Relaxed structures: Ni13In9 with Pt on 5 of 13 Ni sites and Al on 4 of 9 In sites

The cell and atoms relaxed within their starting symmetry. The learned potential PET-MAD chose the sites of any additives.

The crystal (Al4In5Ni8Pt5), relaxed in r2SCAN:
{"group": "Cm", "cell": {"a": 10.512, "b": 8.313, "c": 8.938, "beta": 125.16}, "sites": [["Al", "2a", 0.2061, 0.5, 0.666], ["Al", "2a", 0.4944, 0, 0.992], ["Al", "4b", 0.044, 0.2277, 0.8141], ["In", "2a", 0.1722, 0, 0.6303], ["In", "2a", 0.2981, 0, 0.3311], ["In", "2a", 0.3308, 0.5, 0.3702], ["In", "4b", 0.4555, 0.2777, 0.194], ["Ni", "2a", 0.061, 0.5, 0.3333], ["Ni", "2a", 0.4516, 0, 0.6767], ["Ni", "4b", 0.0148, 0.2718, 0.5223], ["Ni", "4b", 0.1751, 0.2619, 0.1429], ["Ni", "4b", 0.3048, 0.2478, 0.8382], ["Pt", "2a", 0.2256, 0.5, 0.9764], ["Pt", "2a", 0.2581, 0, 0.9966], ["Pt", "2a", 0.4891, 0.5, 0.9728], ["Pt", "4b", 0.2624, 0.2574, 0.5159]]}
